Tetragonal SrAg2PbS4 from first principles

This crystal was derived from SrAg2GeS4 (I222; itself a constructed crystal) by replacing Ge by Pb.

Method
Structure relaxed by PBEsol in our DFT code. Relaxed separately: the hybrid HSE06 (our DFT code) and the machine-learned potential PET-OMat-S.

Computing times, on virtual CPUs of a shared AMD EPYC server
Method | k-points | One run
PBEsol (our DFT code) | 7×7×7 | 69 s on 1 CPU
r2SCAN (our DFT code) | 7×7×7 | 59 s on 1 CPU
MGGAC (VASP) | 7×7×7 | not given
HSE06 (our DFT code) | 7×7×7 | 69 s on 8 CPUs
PET-OMat-S | n/a | under 1 s on 1 CPU
One run is the wall time to compute the 8-atom cell from scratch, at fixed geometry with those k-points, plus any analysis of its bands, orbitals and charges, which differs between methods.

The formation energy's elemental references include the S8 molecule. HSE06 tends to make a metal's bands too wide and its moments too large, so a GGA is often nearer to measurement. The density of states is a broadened average over interpolated bands, and can be 20% or more from the value at the Fermi level itself.

Structure
The crystal is tetragonal (I-42m). Its primitive cell in extended XYZ format, in Å:
8
Lattice="-3.4444 3.4448 3.8283 3.4444 -3.4448 3.8283 3.4444 3.4448 -3.8283" pbc="T T T"
S 1.589 1.856 -1.735
S 1.855 1.589 2.093
S 1.589 5.034 1.735
S 1.855 -1.589 5.564
Pb 0 3.445 0
Sr 3.444 0 0
Ag 0 0 1.914
Ag 0 0 5.742

Stability
At 0 K, PBEsol finds no imaginary vibration at the zone centre, though PET-OMat-S finds it unstable, with imaginary vibration in a supercell of 64 atoms (down to 31i cm⁻¹).

Properties
Property | Method and value
Formation energy (eV/atom) | PBEsol gives −0.633, HSE06 gives −0.614, PET-OMat-S gives −0.605
Volume per atom (Å³) | PBEsol gives 22.71, HSE06 gives 23.80, PET-OMat-S gives 24.36
Bulk modulus (GPa) | PBEsol gives 52, PET-OMat-S gives 45
Density of states at E_F (states/eV per atom) | PBEsol gives 0.53, HSE06 gives 0.47
Shear modulus (GPa) | PBEsol gives 14, PET-OMat-S gives 12
Highest phonon at Γ (cm⁻¹) | PBEsol gives 317, HSE06 gives 307, PET-OMat-S gives 286

It has no band gap in PBEsol, and the states at the Fermi level are mainly S p. It has none in HSE06 either. Local-orbital LDA in the program SIESTA disagrees on the formation energy, giving −0.807 eV/atom.